Relaxed structures: Cmcm CrB(010) on Fm-3m NiO(100)

2 cells of CrB(010) on 1 of NiO(100), with [100] along [011]; the film is strained by +1.1% and +1.1% in the plane and −0.4% along its normal. The learned potential PET-MAD placed the film on the substrate, for up to three pairs of terminations. DFT then relaxed up to 6 Å on each side of the interface, with the rest of the substrate held and the rest of the film rigid, and the same atoms of each slab alone.

The interface (12 B, 12 Cr, 18 Ni and 18 O atoms), relaxed in r2SCAN+rVV10:
60
Lattice="2.9364 0 0 0 5.8625 0 0 0 43.2" pbc="T T F"
O 1.466 1.442 7.316
Ni 2.934 2.907 7.331
O 1.465 4.373 7.316
Ni 2.934 5.839 7.328
Ni 1.465 1.441 9.427
O 2.933 2.906 9.448
Ni 1.466 4.372 9.427
O 2.934 5.838 9.445
O 1.467 1.441 11.548
Ni 2.935 2.906 11.53
O 1.467 4.372 11.548
Ni 2.935 5.838 11.529
Ni 1.468 1.44 13.64
O 0 2.906 13.64
Ni 1.468 4.371 13.64
O 0 5.837 13.64
O 1.468 1.445 15.714
Ni 0 2.911 15.714
O 1.468 4.376 15.714
Ni 0 5.842 15.714
Ni 1.468 1.45 17.789
O 0 2.916 17.789
Ni 1.468 4.382 17.789
O 0 5.847 17.789
O 1.468 1.448 19.882
Ni 0 2.914 19.881
O 1.468 4.38 19.882
Ni 0 5.845 19.881
Ni 1.47 1.448 21.958
O 0.002 2.912 21.976
Ni 1.47 4.378 21.958
O 0.002 5.843 21.977
O 1.472 1.44 24.025
O 1.472 4.372 24.025
Ni 0.004 2.914 24.142
Ni 0.004 5.846 24.142
Cr 1.473 1.459 25.987
Cr 1.473 4.391 25.987
B 0.005 2.915 26.598
B 0.005 5.846 26.598
B 0.005 1.458 27.613
B 0.005 4.389 27.613
Cr 1.474 0 28.222
Cr 1.474 2.932 28.222
Cr 0.006 1.46 29.869
Cr 0.006 4.391 29.869
B 1.474 2.926 30.483
B 1.474 5.857 30.483
B 1.473 1.46 31.498
B 1.473 4.391 31.498
Cr 0.007 2.927 32.112
Cr 0.007 5.858 32.112
Cr 1.475 1.46 33.717
Cr 1.475 4.391 33.717
B 0.005 2.926 34.35
B 0.005 5.857 34.35
B 0.007 1.46 35.434
B 0.007 4.392 35.434
Cr 1.475 2.926 35.854
Cr 1.475 5.857 35.854

The strained slab of Cmcm CrB(010) alone (12 B and 12 Cr atoms), relaxed in r2SCAN+rVV10:
24
Lattice="2.9364 0 0 0 5.8625 0 0 0 23.04" pbc="T T F"
Cr 1.475 1.447 6.654
Cr 1.475 4.379 6.654
B 0.007 2.913 7.062
B 0.007 5.844 7.062
B 0.007 1.448 8.129
B 0.007 4.379 8.129
Cr 1.475 2.913 8.79
Cr 1.475 5.844 8.79
Cr 0.007 1.447 10.397
Cr 0.007 4.379 10.397
B 1.475 2.913 11.014
B 1.475 5.844 11.014
B 1.474 1.447 12.029
B 1.474 4.379 12.029
Cr 0.009 2.914 12.643
Cr 0.009 5.845 12.643
Cr 1.476 1.447 14.248
Cr 1.476 4.378 14.248
B 0.006 2.913 14.88
B 0.006 5.844 14.88
B 0.008 1.448 15.965
B 0.008 4.379 15.965
Cr 1.476 2.913 16.385
Cr 1.476 5.845 16.385
